Relaxed structures: CdGaSbSe

In CdGaSbSe, every Sb atom was replaced by P, As or Bi. Each began in the structure of CdGaSbSe, and the atoms and the lattice relaxed within its symmetry.

CdGaSbSe (R3m), relaxed in r2SCAN (VASP):
{"group": "R3m", "cell": {"a": 4.329, "c": 21.347}, "sites": [["Cd", "3a", 0, 0, 0], ["Ga", "3a", 0, 0, 0.4957], ["Sb", "3a", 0, 0, 0.8693], ["Se", "3a", 0, 0, 0.3803]]}

CdGaSbSe (R3m), relaxed in vdW-DF2 (VASP):
{"group": "R3m", "cell": {"a": 4.516, "c": 22.204}, "sites": [["Cd", "3a", 0, 0, 0.9999], ["Ga", "3a", 0, 0, 0.496], ["Sb", "3a", 0, 0, 0.8694], ["Se", "3a", 0, 0, 0.38]]}

CdGaPSe (R3m), relaxed in PBEsol (VASP):
{"group": "R3m", "cell": {"a": 3.999, "c": 20.515}, "sites": [["Cd", "3a", 0, 0, 0.9909], ["Ga", "3a", 0, 0, 0.5025], ["P", "3a", 0, 0, 0.8689], ["Se", "3a", 0, 0, 0.3831]]}

CdGaPSe (R3m), relaxed in vdW-DF2 (VASP):
{"group": "R3m", "cell": {"a": 4.173, "c": 21.4}, "sites": [["Cd", "3a", 0, 0, 0.009], ["Ga", "3a", 0, 0, 0.4977], ["P", "3a", 0, 0, 0.131], ["Se", "3a", 0, 0, 0.6169]]}

CdGaAsSe (R3m), relaxed in PBEsol (VASP):
{"group": "R3m", "cell": {"a": 4.106, "c": 20.72}, "sites": [["As", "3a", 0, 0, 0.8691], ["Cd", "3a", 0, 0, 0.9943], ["Ga", "3a", 0, 0, 0.5002], ["Se", "3a", 0, 0, 0.3817]]}

CdGaAsSe (R3m), relaxed in vdW-DF2 (VASP):
{"group": "R3m", "cell": {"a": 4.307, "c": 21.68}, "sites": [["As", "3a", 0, 0, 0.8691], ["Cd", "3a", 0, 0, 0.9946], ["Ga", "3a", 0, 0, 0.5], ["Se", "3a", 0, 0, 0.3816]]}

CdGaBiSe (R3m), relaxed in PBEsol (VASP):
{"group": "R3m", "cell": {"a": 4.394, "c": 21.47}, "sites": [["Bi", "3a", 0, 0, 0.8701], ["Cd", "3a", 0, 0, 0.0031], ["Ga", "3a", 0, 0, 0.4935], ["Se", "3a", 0, 0, 0.3785]]}

CdGaBiSe (R3m), relaxed in vdW-DF2 (VASP):
{"group": "R3m", "cell": {"a": 4.625, "c": 22.514}, "sites": [["Bi", "3a", 0, 0, 0.1302], ["Cd", "3a", 0, 0, 0.9974], ["Ga", "3a", 0, 0, 0.5062], ["Se", "3a", 0, 0, 0.621]]}

CdGaAsSe (R3m), held on the lattice of CdGaSbSe, relaxed in r2SCAN (VASP):
{"group": "R3m", "cell": {"a": 4.329, "c": 21.344}, "sites": [["As", "3a", 0, 0, 0.8687], ["Cd", "3a", 0, 0, 0.9955], ["Ga", "3a", 0, 0, 0.4998], ["Se", "3a", 0, 0, 0.3813]]}

CdGaAsSe (R3m), held on the lattice of CdGaSbSe, relaxed in PBEsol (VASP):
{"group": "R3m", "cell": {"a": 4.308, "c": 21.191}, "sites": [["As", "3a", 0, 0, 0.131], ["Cd", "3a", 0, 0, 0.0042], ["Ga", "3a", 0, 0, 0.5001], ["Se", "3a", 0, 0, 0.6194]]}

CdGaAsSe (R3m), held on the lattice of CdGaSbSe, relaxed in vdW-DF2 (VASP):
{"group": "R3m", "cell": {"a": 4.516, "c": 22.202}, "sites": [["As", "3a", 0, 0, 0.1307], ["Cd", "3a", 0, 0, 0.004], ["Ga", "3a", 0, 0, 0.5004], ["Se", "3a", 0, 0, 0.6195]]}
